Relaxed point defects in MgZnSn2As4 (I-4)

Each is one defect in a periodic cell, named by the atoms that it adds and removes. Nearby atoms may have rearranged, and its site needn't be the most stable one. Unless it was free, the lattice is the bulk crystal's, which may come from another functional.

One interstitial Ni atom (As64Mg16NiSn32Zn16), loosely relaxed in r2SCAN+rVV10:
129
Lattice="0 -11.8845 -11.8478 -11.8845 0 -11.8478 11.8845 0 -11.8478" pbc="T T T"
As -1.443 -10.302 -31.134
Sn -0.007 -11.879 -29.627
As -4.384 -10.461 -28.092
As 1.562 -10.456 -28.099
As -1.561 -7.371 -28.107
Zn 2.967 -11.882 -26.656
Sn -0.001 -8.91 -26.664
Zn 2.966 -5.944 -26.653
As -1.52 -4.541 -25.278
As -7.477 -10.473 -25.218
As -1.529 -10.48 -25.229
As 4.402 -10.467 -25.228
As -4.392 -7.356 -25.231
As 1.518 -7.338 -25.218
Mg 5.927 -11.872 -23.685
Sn -2.966 -8.925 -23.706
Sn 2.963 -8.904 -23.708
Mg -5.922 -5.967 -23.694
Mg -0.027 -5.919 -23.685
Mg 0.005 -0.027 -23.684
As -10.487 -10.346 -22.173
As -4.536 -10.336 -22.17
As 1.412 -10.344 -22.179
As 7.335 -10.319 -22.178
As -7.351 -7.487 -22.171
As -1.388 -7.518 -22.185
As 4.531 -7.487 -22.178
As -4.574 -4.385 -22.175
As 1.411 -4.399 -22.174
As -1.433 -1.541 -22.153
Ni -2.565 -3.477 -21.336
Sn 2.972 -11.881 -20.74
Sn 8.899 -11.847 -20.734
Zn -5.939 -8.907 -20.727
Zn 0.006 -8.934 -20.735
Zn 5.932 -8.906 -20.729
Zn 11.882 -8.912 -20.731
Sn -2.94 -5.985 -20.748
Sn 2.973 -5.944 -20.743
Zn -0.002 -3.015 -20.718
Zn 5.939 -2.97 -20.73
Sn 2.959 -0.004 -20.736
As -7.384 -10.322 -19.304
As -1.44 -10.322 -19.297
As 4.503 -10.322 -19.295
As -10.446 -7.503 -19.306
As -4.505 -7.495 -19.29
As 1.447 -7.518 -19.312
As 7.373 -7.498 -19.3
As -7.387 -4.376 -19.293
As 4.497 -4.379 -19.3
As -4.506 -1.555 -19.316
As 1.414 -1.564 -19.304
As -1.44 -4.38 -19.248
Sn -5.948 -11.881 -17.782
Sn 0.001 -11.881 -17.78
Mg -8.915 -8.911 -17.771
Mg -2.966 -8.905 -17.764
Mg 2.974 -8.916 -17.76
Mg 8.899 -8.907 -17.762
Sn 0.036 -5.964 -17.765
Sn -5.942 -5.931 -17.776
Sn 5.932 -5.94 -17.779
Mg 2.955 -2.97 -17.775
Mg 8.909 -2.968 -17.769
Mg -2.981 -2.949 -17.764
As -4.386 -10.45 -16.258
As -7.508 -7.363 -16.253
As -10.312 -4.521 -16.265
As 7.494 -4.511 -16.253
As 4.365 -1.421 -16.26
As 1.562 -10.461 -16.244
As -1.552 -7.375 -16.238
As 4.375 -7.365 -16.241
As -4.377 -4.509 -16.25
As 1.582 -4.52 -16.231
As -7.511 -1.423 -16.239
As -1.563 -1.419 -16.244
Zn -2.975 -11.873 -14.82
Sn -5.946 -8.908 -14.819
Sn -0.003 -8.929 -14.797
Sn 5.941 -8.912 -14.812
Zn -2.969 -5.941 -14.811
Zn 2.982 -5.94 -14.782
Zn 8.91 -5.945 -14.834
Sn -5.945 -2.971 -14.812
Sn 0 -2.976 -14.818
Sn 5.925 -2.965 -14.822
Zn -8.917 0.001 -14.798
Zn -2.973 0.001 -14.804
As -1.54 -10.495 -13.355
As 1.533 -7.358 -13.37
As -4.41 -7.347 -13.381
As -7.478 -4.535 -13.377
As -1.534 -4.533 -13.376
As 4.427 -4.534 -13.353
As -10.355 -1.42 -13.375
As -4.412 -1.409 -13.372
As 1.532 -1.413 -13.379
As 7.452 -1.379 -13.397
Sn 8.899 -2.985 -11.959
Sn -2.976 -8.908 -11.858
Sn -8.91 -2.974 -11.854
Sn -2.971 -2.972 -11.856
Sn 2.968 -2.971 -11.854
Sn 2.967 -8.916 -11.849
Mg -5.944 -5.94 -11.845
Mg 0 -5.942 -11.844
Mg -5.944 0.001 -11.84
Mg 0 -0.003 -11.846
As -1.41 -7.488 -10.328
As -4.536 -4.395 -10.324
As 1.406 -4.395 -10.324
As -7.355 -1.543 -10.323
As -1.409 -1.546 -10.325
As 4.526 -1.541 -10.328
Sn -2.973 -5.942 -8.894
Sn 2.971 -5.938 -8.892
Zn -0.001 -2.97 -8.882
Zn 5.915 -2.962 -8.881
Sn -2.971 0.001 -8.891
As -1.442 -4.379 -7.452
As -4.508 -1.558 -7.453
As 1.437 -1.558 -7.454
Sn 0 -5.943 -5.939
Mg 2.971 -2.962 -5.92
Sn 5.938 -0.004 -5.926
As -1.564 -1.421 -4.406
Sn 0.012 -2.971 -2.995

One interstitial Co atom (As24CoMg6Sn12Zn6, charge +3, atomic moments summing to 2 μB), loosely relaxed in r2SCAN+rVV10:
49
Lattice="2.9711 -8.9134 -5.9239 2.9711 8.9134 -5.9239 8.9134 -2.9711 5.9239" pbc="T T T"
Zn 5.981 -2.992 -8.898
Sn 8.886 -0.018 -8.872
Zn 5.92 3.003 -8.867
As 4.483 -4.471 -7.486
As 7.31 -1.552 -7.461
As 4.506 1.592 -7.44
Mg 8.898 -2.968 -5.99
Mg 3.012 -8.895 -5.894
Sn 5.898 -0.004 -5.911
Mg 8.885 2.981 -5.915
Sn 5.972 -5.929 -5.814
Mg 2.949 -2.957 -5.85
As 10.252 -1.387 -4.473
As 4.359 -7.348 -4.357
As 13.369 -4.501 -4.417
As 7.491 -4.403 -4.381
As 4.373 -1.426 -4.36
As 7.451 1.446 -4.42
As 4.372 4.521 -4.428
As 10.511 -7.234 -4.225
Zn 8.716 -5.939 -2.966
Sn 11.822 -2.816 -2.982
Zn 8.832 -0.004 -3.003
Sn 5.89 2.962 -2.965
Sn 5.923 -2.924 -2.868
Zn 2.984 -0.022 -2.891
Co 12.089 -5.765 -2.749
As 10.282 -4.519 -1.616
As 10.326 1.373 -1.614
As 7.45 4.538 -1.596
As 10.278 -10.56 -1.492
As 7.439 -7.368 -1.513
As 4.375 -4.521 -1.51
As 1.535 -1.418 -1.501
As 7.512 -1.369 -1.46
As 4.389 1.431 -1.469
Sn 8.921 2.974 -0.151
Sn 8.913 -8.896 -0.012
Sn 2.992 -2.942 0.026
Mg 11.852 0.044 -0.018
Sn 8.92 -2.956 0.077
Mg 6.014 0.131 0.117
As 10.461 -7.483 1.521
As 7.359 -4.425 1.524
As 10.557 -1.566 1.529
As 4.551 -1.484 1.519
Zn 5.908 -2.98 2.913
Sn 8.923 -5.94 2.974
Sn 8.915 -0.19 3.001

One interstitial Co atom (As24CoMg6Sn12Zn6, charge +1, atomic moments summing to 1.9 μB), loosely relaxed in r2SCAN+rVV10:
49
Lattice="2.9711 -8.9134 -5.9239 2.9711 8.9134 -5.9239 8.9134 -2.9711 5.9239" pbc="T T T"
Zn 6.136 -2.976 -8.864
As 4.61 -4.412 -7.509
As 7.393 -1.496 -7.422
As 4.524 1.642 -7.443
Mg 3.009 -2.953 -5.994
Sn 5.883 -6.018 -5.889
Mg 8.904 -2.962 -5.936
Sn 5.9 0.028 -5.926
Mg 8.912 2.966 -5.923
Mg 14.777 -3.125 -5.789
As 7.472 -4.521 -4.465
As 10.313 -1.359 -4.469
As 4.326 -7.431 -4.362
As 4.368 -1.439 -4.409
As 7.47 1.446 -4.408
As 4.403 4.514 -4.445
As 13.258 -4.654 -4.23
Zn 8.868 -5.931 -3.056
Zn 2.996 -5.894 -2.973
Sn 5.954 -2.98 -3.001
Sn 11.852 -2.815 -2.963
Zn 2.938 -0.022 -2.968
Zn 8.893 0.014 -3.009
Sn 5.917 2.975 -2.973
Sn 5.975 -8.883 -2.949
Co 11.609 -6.28 -2.909
As 10.329 -4.475 -1.624
As 7.517 -1.442 -1.563
As 10.338 1.401 -1.574
As 7.451 4.573 -1.57
As 10.369 -10.53 -1.458
As 7.517 -7.305 -1.537
As 4.436 -4.52 -1.536
As 1.519 -1.397 -1.482
As 4.36 1.412 -1.549
Mg 5.877 -0.09 -0.101
Sn 8.863 2.963 -0.119
Sn 8.955 -8.867 -0.037
Sn 3.004 -2.965 -0.024
Sn 8.873 -3.022 0.014
Mg 11.847 0.031 -0.005
As 7.313 1.451 1.419
As 10.515 -7.443 1.49
As 10.488 -1.584 1.473
As 4.532 -1.533 1.536
As 7.342 -4.434 1.561
Sn 8.953 -5.947 2.965
Zn 5.966 -2.941 2.957
Sn 8.957 -0.121 2.983

One interstitial Co atom (As24CoMg6Sn12Zn6, charge -1), loosely relaxed in r2SCAN+rVV10:
49
Lattice="2.9711 -8.9134 -5.9239 2.9711 8.9134 -5.9239 8.9134 -2.9711 5.9239" pbc="T T T"
Zn 5.958 -3.054 -8.889
Sn 8.92 -0.021 -8.852
Zn 5.965 2.945 -8.883
As 4.535 -4.348 -7.413
As 7.36 -1.592 -7.428
As 4.505 1.614 -7.401
Sn 5.943 -5.949 -5.905
Mg 8.928 -2.991 -5.919
Mg 3.001 -2.943 -5.933
Sn 5.935 0.005 -5.927
Mg 8.917 2.984 -5.902
As 4.39 -7.42 -4.383
As 7.513 -4.506 -4.381
As 4.386 -1.416 -4.378
As 10.356 -1.431 -4.438
As 7.502 1.431 -4.405
As 4.406 4.495 -4.398
As 13.425 -4.566 -4.34
Co 12.14 -6.417 -3.629
Zn 8.879 -5.935 -2.954
Sn 5.961 -2.963 -2.974
Sn 11.919 -2.933 -2.967
Zn 8.931 -0.019 -3.028
Sn 5.957 2.967 -2.956
Zn 2.984 -0.011 -2.933
As 10.388 -4.552 -1.574
As 10.372 1.388 -1.62
As 10.413 -10.453 -1.525
As 7.48 -7.346 -1.491
As 4.426 -4.528 -1.532
As 1.544 -1.425 -1.501
As 7.53 -1.42 -1.543
As 4.411 1.409 -1.513
As 7.511 4.557 -1.55
Sn 8.898 2.902 -0.119
Sn 8.956 -8.906 -0.018
Sn 2.997 -2.981 0.011
Sn 8.961 -3.001 -0.015
Mg 5.965 -0.034 -0.041
Mg 11.835 0.039 0.027
Mg 11.861 5.883 0.038
As 10.529 -7.484 1.506
As 7.376 -4.392 1.531
As 10.511 -1.58 1.531
As 4.549 -1.524 1.526
As 7.232 1.543 1.504
Sn 8.954 -5.95 2.924
Sn 8.975 0.026 2.904
Zn 5.985 -2.934 2.962

One interstitial Co atom (As24CoMg6Sn12Zn6, atomic moments summing to 1.1 μB), loosely relaxed in r2SCAN+rVV10:
49
Lattice="2.9711 -8.9134 -5.9239 2.9711 8.9134 -5.9239 8.9134 -2.9711 5.9239" pbc="T T T"
Zn 5.995 -2.961 -8.878
As 4.543 -4.364 -7.43
As 7.389 -1.555 -7.42
As 4.527 1.616 -7.412
Sn 5.961 -5.975 -5.908
Mg 8.937 -2.99 -5.925
Mg 2.993 -2.943 -5.942
Sn 5.939 0.01 -5.924
Mg 2.974 8.841 -5.88
As 4.383 -7.403 -4.388
As 7.514 -4.507 -4.399
As 4.388 -1.423 -4.392
As 10.341 -1.421 -4.436
As 7.506 1.442 -4.412
As 4.399 4.522 -4.392
As 13.384 -4.533 -4.344
Co 12.153 -6.475 -3.568
Sn 5.957 -8.916 -2.955
Zn 2.998 -5.943 -2.962
Zn 8.9 -5.924 -2.96
Sn 5.956 -2.969 -2.978
Zn 2.983 -0.009 -2.95
Zn 8.914 -0.014 -3.022
Sn 5.957 2.975 -2.97
Sn 11.901 -2.893 -2.947
As 10.376 -4.522 -1.557
As 10.388 1.368 -1.618
As 10.36 -10.509 -1.474
As 7.494 -7.343 -1.519
As 4.427 -4.526 -1.531
As 1.552 -1.422 -1.515
As 7.519 -1.42 -1.548
As 4.417 1.41 -1.535
As 7.507 4.544 -1.546
Mg 5.941 -0.052 -0.055
Sn 8.914 2.887 -0.133
Sn 8.939 -8.895 -0.012
Mg 5.956 -5.935 0.002
Sn 2.994 -2.976 0.001
Sn 8.936 -2.984 -0.005
Mg 11.866 0.035 0.026
As 10.523 -7.478 1.5
As 7.373 -4.403 1.526
As 10.502 -1.558 1.529
As 4.544 -1.536 1.527
As 7.262 1.493 1.509
Sn 8.955 -5.947 2.925
Zn 5.973 -2.96 2.953
Sn 8.94 -0.069 2.996

One interstitial Co atom (As24CoMg6Sn12Zn6, charge +2, atomic moments summing to 2.6 μB), loosely relaxed in r2SCAN+rVV10:
49
Lattice="2.9711 -8.9134 -5.9239 2.9711 8.9134 -5.9239 8.9134 -2.9711 5.9239" pbc="T T T"
Zn 5.966 -2.996 -8.905
Sn 8.885 -0.025 -8.883
Zn 5.924 3.002 -8.865
As 4.472 -4.477 -7.461
As 7.316 -1.565 -7.459
As 4.494 1.588 -7.436
Mg 8.895 -2.973 -5.982
Mg 3.02 -8.885 -5.901
Sn 5.902 -0.006 -5.931
Mg 8.889 2.98 -5.912
Sn 5.986 -5.937 -5.827
Mg 2.945 -2.969 -5.839
As 10.25 -1.384 -4.469
As 4.366 -7.342 -4.354
As 13.371 -4.494 -4.428
As 7.491 -4.417 -4.369
As 4.379 -1.424 -4.364
As 7.443 1.444 -4.418
As 4.372 4.53 -4.428
As 10.498 -7.231 -4.229
Sn 11.826 -2.819 -2.998
Zn 8.834 0.004 -3.007
Sn 5.888 2.968 -2.98
Zn 8.724 -5.93 -2.935
Sn 5.924 -2.924 -2.879
Zn 2.991 -0.026 -2.896
Co 12.1 -5.759 -2.744
As 10.297 -4.509 -1.591
As 10.332 1.374 -1.601
As 7.44 4.54 -1.589
As 10.287 -10.557 -1.49
As 7.426 -7.375 -1.505
As 4.389 -4.524 -1.503
As 1.526 -1.412 -1.5
As 7.502 -1.363 -1.461
As 4.405 1.429 -1.47
Sn 8.918 2.975 -0.16
Sn 8.911 -8.9 -0.023
Sn 2.988 -2.943 0.004
Mg 11.855 0.04 -0.017
Sn 8.918 -2.941 0.064
Mg 6.008 0.121 0.114
As 10.451 -7.493 1.531
As 7.364 -4.416 1.525
As 10.549 -1.565 1.538
As 4.544 -1.496 1.521
Zn 5.912 -2.982 2.913
Sn 8.921 -5.938 2.967
Sn 8.911 -0.177 2.992

One interstitial Fe atom (As24FeMg6Sn12Zn6, charge +2, atomic moments summing to 3.6 μB), loosely relaxed in r2SCAN+rVV10:
49
Lattice="2.9711 -8.9134 -5.9239 2.9711 8.9134 -5.9239 8.9134 -2.9711 5.9239" pbc="T T T"
Zn 5.973 -2.983 -8.901
As 4.453 -4.439 -7.51
As 7.351 -1.546 -7.472
As 4.529 1.587 -7.427
Mg 8.903 -2.965 -5.975
Sn 5.966 -5.921 -5.865
Mg 2.968 -2.967 -5.868
Sn 5.94 -0.007 -5.92
Mg 8.911 2.954 -5.936
As 10.273 -1.39 -4.458
As 4.374 -7.345 -4.375
As 7.521 -4.456 -4.393
As 13.394 -4.494 -4.421
As 4.408 -1.446 -4.385
As 7.481 1.44 -4.41
As 4.379 4.523 -4.42
Sn 5.945 -8.918 -2.985
Zn 8.826 -5.951 -2.971
Sn 11.848 -2.815 -2.979
Zn 8.88 0.012 -2.994
Sn 5.901 2.953 -2.987
Zn 8.894 5.918 -2.996
Zn 2.977 -5.917 -2.946
Fe 11.942 -5.768 -2.891
Sn 5.952 -2.957 -2.918
Zn 3.001 -0.064 -2.928
As 10.31 -4.493 -1.558
As 10.371 1.371 -1.585
As 7.443 4.526 -1.574
As 10.3 -10.566 -1.485
As 7.48 -7.374 -1.527
As 4.413 -4.532 -1.513
As 1.547 -1.436 -1.509
As 7.502 -1.376 -1.494
As 4.377 1.429 -1.503
Sn 8.924 2.951 -0.153
Sn 8.93 -8.906 -0.014
Sn 3 -2.968 0.004
Mg 0.072 0.014 0.002
Mg 11.876 0.014 -0.001
Sn 8.862 -2.948 0.074
Mg 5.958 0.074 0.05
As 10.482 -7.496 1.521
As 7.346 -4.445 1.536
As 10.56 -1.617 1.508
As 4.553 -1.522 1.521
As 7.511 1.568 1.632
Sn 8.943 -5.95 2.951
Sn 8.947 -0.219 2.981

One interstitial Fe atom (As24FeMg6Sn12Zn6, charge +4, atomic moments summing to 3.6 μB), relaxed in r2SCAN+rVV10:
49
Lattice="2.9711 -8.9134 -5.9239 2.9711 8.9134 -5.9239 8.9134 -2.9711 5.9239" pbc="T T T"
Zn 6.041 -2.974 -8.915
As 4.509 -4.399 -7.518
As 7.351 -1.513 -7.485
As 4.563 1.621 -7.446
Mg 8.911 -2.948 -6.008
Sn 5.942 0.017 -5.912
Sn 5.997 -5.961 -5.825
Mg 2.997 -2.948 -5.84
As 10.275 -1.379 -4.486
As 4.365 -7.357 -4.379
As 13.35 -4.536 -4.377
As 7.523 -4.418 -4.42
As 4.414 -1.409 -4.379
As 7.505 1.458 -4.432
As 4.399 4.518 -4.444
Sn 5.965 -8.898 -2.974
Zn 3 -5.89 -2.96
Zn 8.824 -5.92 -2.993
Sn 11.866 -2.762 -2.982
Zn 8.89 0.026 -3.012
Sn 5.93 2.969 -2.999
Fe 11.916 -5.926 -2.935
Sn 5.954 -2.937 -2.917
Zn 2.99 -0.03 -2.923
As 10.384 -4.499 -1.612
As 10.372 1.381 -1.61
As 7.471 4.561 -1.614
As 10.305 -10.539 -1.488
As 7.506 -7.342 -1.547
As 4.411 -4.506 -1.53
As 1.563 -1.415 -1.509
As 7.552 -1.389 -1.53
As 4.388 1.451 -1.535
Sn 8.918 2.967 -0.19
Sn 8.933 -8.874 -0.007
Mg 5.948 -5.935 -0.03
Sn 3.013 -2.951 0.016
Mg 0.047 -0.011 0.02
Mg 5.954 0.032 -0.014
Mg 11.884 0.038 -0.025
Sn 8.881 -2.949 0.076
As 10.495 -7.474 1.514
As 7.362 -4.441 1.522
As 10.574 -1.58 1.492
As 4.567 -1.499 1.511
As 7.477 1.571 1.58
Zn 5.956 -2.958 2.907
Sn 8.96 -5.93 2.963
Sn 8.953 -0.202 2.986

One interstitial Fe atom (As24FeMg6Sn12Zn6, atomic moments summing to 2.2 μB), loosely relaxed in r2SCAN+rVV10:
49
Lattice="2.9711 -8.9134 -5.9239 2.9711 8.9134 -5.9239 8.9134 -2.9711 5.9239" pbc="T T T"
Mg 5.893 -0.129 -11.748
Zn 6.018 -2.95 -8.877
As 7.344 -1.478 -7.431
As 4.493 1.688 -7.41
As 4.686 -4.289 -7.32
Sn 5.955 -6.049 -5.876
Mg 3.042 -2.941 -5.874
Mg 8.865 -2.928 -5.925
Sn 5.884 0.064 -5.91
As 10.265 -1.317 -4.454
As 4.33 -7.414 -4.359
As 7.477 -4.499 -4.426
As 7.464 1.485 -4.397
As 4.373 4.55 -4.414
As 13.262 -4.609 -4.311
As 4.369 -1.371 -4.344
Fe 11.971 -6.451 -3.108
Zn 8.907 -5.916 -3.053
Zn 2.982 -5.886 -2.958
Sn 5.96 -2.949 -2.978
Sn 11.867 -2.784 -2.997
Zn 8.862 0.052 -2.976
Sn 5.905 3.013 -2.966
Sn 5.96 -8.874 -2.936
Zn 2.958 0.033 -2.905
As 10.554 -4.653 -1.724
As 7.427 4.626 -1.569
As 7.518 -7.287 -1.546
As 4.435 -4.507 -1.528
As 7.585 -1.498 -1.54
As 1.529 -1.41 -1.49
As 4.453 1.388 -1.505
As 10.331 1.421 -1.549
As 10.34 -10.523 -1.445
Mg 5.992 -0.126 -0.075
Sn 8.795 2.956 -0.129
Sn 8.923 -8.86 -0.024
Mg 5.957 -5.927 0.012
Sn 9.032 -3.117 -0.018
Sn 2.994 -2.962 -0.001
Mg 11.804 0.049 0.061
As 7.277 1.514 1.435
As 10.484 -7.439 1.512
As 7.351 -4.394 1.544
As 4.525 -1.505 1.53
As 10.475 -1.554 1.564
Zn 5.951 -2.933 2.942
Sn 8.909 -5.929 2.962
Sn 8.959 -0.072 3.07

One interstitial Fe atom (As24FeMg6Sn12Zn6, charge -2, atomic moments summing to 2.1 μB), loosely relaxed in r2SCAN+rVV10:
49
Lattice="2.9711 -8.9134 -5.9239 2.9711 8.9134 -5.9239 8.9134 -2.9711 5.9239" pbc="T T T"
Zn 5.895 -2.948 -8.936
As 4.48 1.62 -7.55
As 7.328 -1.528 -7.49
As 4.551 -4.369 -7.425
Mg 8.851 -2.964 -5.966
Sn 5.863 0.045 -5.998
Sn 6.004 -5.933 -5.927
As 7.425 1.565 -4.569
As 10.3 -1.404 -4.492
As 4.357 4.573 -4.463
As 4.424 -7.376 -4.431
As 7.515 -4.509 -4.39
As 13.409 -4.454 -4.433
As 4.42 -1.452 -4.442
Zn 8.827 0.1 -3.258
Zn 2.977 -5.915 -3.079
Sn 5.967 -8.926 -2.992
Sn 11.816 -2.941 -2.992
Sn 5.939 3.063 -3.017
Zn 8.845 -5.982 -2.949
Sn 6.022 -2.912 -2.87
Zn 3.172 -0.072 -2.874
Sn 11.783 2.778 -2.694
As 10.323 -4.553 -1.566
As 4.367 -4.534 -1.592
As 1.616 -1.391 -1.578
As 7.474 4.665 -1.612
As 10.351 -10.504 -1.492
As 7.458 -7.38 -1.489
As 7.692 -1.201 -1.493
As 4.508 1.467 -1.535
As 9.781 0.944 -1.164
Mg 5.974 -5.811 -0.054
Sn 2.997 -2.938 -0.054
Sn 8.974 -8.896 0.001
Mg 11.878 -5.928 -0.02
Mg 0.072 -0.026 -0.034
Mg 11.881 -0.004 -0.012
Mg 6.02 0.073 0.01
Sn 8.799 3.053 -0.008
Sn 8.907 -3.061 0.056
Fe 8.931 -0.481 0.553
As 10.471 -7.425 1.511
As 4.576 -1.504 1.465
As 7.416 -4.477 1.603
As 10.68 -1.67 1.578
As 7.372 1.572 1.593
Zn 6.009 -2.927 2.856
Sn 8.968 -0.043 3.048

One interstitial Fe atom (As24FeMg6Sn12Zn6, charge -4, atomic moments summing to 2 μB), loosely relaxed in r2SCAN+rVV10:
49
Lattice="2.9711 -8.9134 -5.9239 2.9711 8.9134 -5.9239 8.9134 -2.9711 5.9239" pbc="T T T"
Sn 8.932 -0.014 -8.863
Zn 5.918 -2.921 -8.769
As 4.476 -4.431 -7.474
As 4.534 1.567 -7.532
As 7.375 -1.525 -7.341
Sn 5.928 -5.944 -5.962
Sn 11.951 -0.159 -5.931
Sn 5.848 0.022 -5.887
Mg 3.035 2.984 -5.936
Mg 8.88 -3.026 -5.838
As 4.385 -7.423 -4.443
As 7.55 -4.683 -4.356
As 13.44 -4.487 -4.362
As 4.242 -1.465 -4.45
As 10.343 -1.479 -4.355
As 7.453 1.494 -4.412
As 4.413 4.597 -4.36
Sn 5.934 -3.018 -3.197
Zn 3.028 -5.971 -3.021
Zn 8.913 0.019 -3.018
Sn 11.932 2.844 -3.012
Zn 2.853 -0.138 -2.921
Sn 5.921 3.008 -2.908
Sn 11.787 -3.098 -2.846
Zn 9.004 -5.924 -2.709
Zn 9.026 5.761 -2.745
As 7.442 -1.465 -1.76
As 10.509 -10.393 -1.63
As 4.463 -4.532 -1.588
As 4.265 1.4 -1.647
As 10.339 1.38 -1.52
As 7.504 -7.411 -1.417
As 1.53 -1.535 -1.446
As 7.486 4.467 -1.384
As 10.109 -4.315 -1.33
Mg 5.889 -0.038 -0.305
Mg 11.763 -5.9 -0.213
Mg 11.832 5.915 -0.052
Mg 5.96 -5.924 -0.006
Sn 3.161 -2.953 0.07
Sn 8.901 2.786 0.211
Sn 8.274 -2.219 0.654
As 10.794 -1.91 1.212
As 6.791 1.696 1.349
As 10.554 -7.533 1.437
As 7.373 -4.499 1.597
As 4.808 -1.465 1.706
Sn 9.51 0.351 2.096
Fe 7.011 -0.535 2.181

One interstitial Fe atom (As24FeMg6Sn12Zn6, charge -3, atomic moments summing to 1.4 μB), loosely relaxed in r2SCAN+rVV10:
49
Lattice="2.9711 -8.9134 -5.9239 2.9711 8.9134 -5.9239 8.9134 -2.9711 5.9239" pbc="T T T"
Sn 8.921 0.011 -8.864
Zn 5.951 -2.931 -8.839
As 4.541 1.549 -7.53
As 4.502 -4.359 -7.448
As 7.378 -1.531 -7.382
Sn 5.916 -5.931 -5.955
Sn 11.942 -0.123 -5.938
Sn 5.873 0.002 -5.904
Mg 3.053 2.956 -5.939
Mg 8.878 -2.98 -5.843
As 4.291 -1.513 -4.475
As 4.374 -7.392 -4.432
As 7.537 -4.637 -4.384
As 13.447 -4.494 -4.398
As 10.362 -1.466 -4.361
As 7.468 1.473 -4.422
As 4.436 4.57 -4.382
Sn 5.94 -3.028 -3.135
Zn 3.014 -5.948 -3.004
Zn 2.93 -0.149 -2.968
Zn 8.924 0.016 -3.024
Sn 11.925 2.853 -2.971
Sn 11.806 -3.099 -2.863
Sn 5.932 2.977 -2.92
Zn 9.014 -5.887 -2.782
Zn 8.993 5.748 -2.773
As 7.437 -1.444 -1.758
As 10.476 -10.421 -1.614
As 4.455 -4.54 -1.565
As 4.276 1.403 -1.618
As 7.527 -7.386 -1.464
As 1.551 -1.502 -1.472
As 10.337 1.353 -1.489
As 7.448 4.487 -1.402
As 10.099 -4.283 -1.349
Mg 5.893 -0.04 -0.272
Mg 11.714 -5.887 -0.201
Mg 5.97 -5.947 -0.019
Sn 3.143 -2.935 0.051
Sn 8.898 2.859 0.112
Sn 8.216 -2.249 0.644
As 10.737 -1.867 1.243
As 6.968 1.647 1.384
As 10.53 -7.522 1.46
As 7.353 -4.533 1.611
As 4.755 -1.472 1.711
Fe 6.963 -0.584 2.204
Sn 9.408 0.206 2.362
Mg 8.895 -2.986 5.871

One interstitial Fe atom (As24FeMg6Sn12Zn6, charge -1, atomic moments summing to 1.5 μB), loosely relaxed in r2SCAN+rVV10:
49
Lattice="2.9711 -8.9134 -5.9239 2.9711 8.9134 -5.9239 8.9134 -2.9711 5.9239" pbc="T T T"
Zn 6.021 -2.903 -8.757
As 4.58 -4.363 -7.39
As 7.407 -1.472 -7.333
As 4.554 1.767 -7.323
Sn 5.93 -6.02 -5.909
Mg 3.051 -2.935 -5.925
Sn 5.92 0.09 -5.868
Mg 8.916 3.009 -5.873
Sn 5.924 5.934 -5.893
Mg 14.786 -3.103 -5.837
Mg 8.932 -2.937 -5.839
As 4.331 -7.416 -4.364
As 7.468 -4.517 -4.422
As 4.368 -1.371 -4.363
As 10.347 -1.324 -4.4
As 13.344 -4.601 -4.258
As 7.489 1.495 -4.343
As 4.343 4.567 -4.334
Fe 11.797 -6.326 -3.471
Zn 8.89 -5.969 -3.086
Zn 3.006 -5.872 -2.96
Sn 5.965 -2.945 -2.987
Zn 8.894 0.033 -2.953
Sn 11.864 2.991 -2.953
Sn 5.957 -8.866 -2.92
Sn 12.006 -2.748 -2.95
Zn 2.925 0.057 -2.943
Sn 5.903 3.015 -2.929
As 10.666 -4.731 -1.893
As 7.503 -7.268 -1.512
As 4.436 -4.486 -1.511
As 7.612 -1.539 -1.546
As 1.532 -1.407 -1.493
As 4.42 1.378 -1.517
As 10.346 1.418 -1.536
As 7.44 4.619 -1.534
As 10.368 -10.472 -1.449
Mg 5.92 -0.222 -0.166
Sn 9.076 -3.218 -0.067
Sn 8.772 2.913 -0.108
Sn 8.941 -8.839 -0.008
Mg 11.796 0.068 0.117
As 7.132 1.38 1.376
As 10.504 -7.403 1.519
As 10.422 -1.565 1.526
As 4.504 -1.523 1.546
As 7.34 -4.372 1.572
Zn 5.956 -2.909 2.982
Sn 8.918 -0.016 2.972

One interstitial Fe atom (As24FeMg6Sn12Zn6, charge +1, atomic moments summing to 2.8 μB), loosely relaxed in r2SCAN+rVV10:
49
Lattice="2.9711 -8.9134 -5.9239 2.9711 8.9134 -5.9239 8.9134 -2.9711 5.9239" pbc="T T T"
Zn 5.978 -3.012 -8.963
Sn 8.878 -0.053 -8.895
Zn 5.934 2.977 -8.862
As 4.477 -4.421 -7.502
As 7.331 -1.612 -7.467
As 4.514 1.543 -7.436
Mg 8.924 -3.017 -5.981
Sn 5.937 -5.892 -5.863
Sn 5.937 -0.034 -5.926
Sn 11.892 -0.028 -5.923
Mg 8.904 2.964 -5.906
As 13.482 -4.526 -4.528
As 4.375 -7.353 -4.367
As 7.478 -4.435 -4.379
As 10.304 -1.476 -4.442
As 4.368 -1.432 -4.386
As 7.493 1.396 -4.409
As 4.407 4.494 -4.445
As 10.511 -7.177 -4.243
Sn 11.874 -2.932 -2.97
Zn 8.884 -0.07 -3.006
Sn 5.915 2.929 -2.994
Zn 8.68 -5.97 -2.945
Sn 5.928 -2.919 -2.899
Zn 3 -0.009 -2.92
Fe 12.098 -5.572 -2.758
As 10.183 -4.596 -1.554
As 10.374 1.338 -1.638
As 7.467 4.501 -1.601
As 10.31 -10.537 -1.519
As 7.416 -7.431 -1.494
As 4.411 -4.535 -1.512
As 1.55 -1.43 -1.528
As 4.388 1.442 -1.465
As 7.476 -1.353 -1.447
Sn 8.983 2.952 -0.176
Mg 11.841 -5.935 0.03
Sn 3.004 -2.957 -0.006
Sn 8.937 -2.936 0.043
Mg 0.072 0.047 -0.027
Mg 11.877 0.009 -0.025
Mg 6.008 0.162 0.124
As 10.483 -7.515 1.521
As 7.368 -4.406 1.513
As 4.558 -1.503 1.512
As 10.537 -1.547 1.539
Sn 8.936 -5.948 2.927
Zn 5.925 -2.989 2.915
Sn 8.911 -0.12 2.968
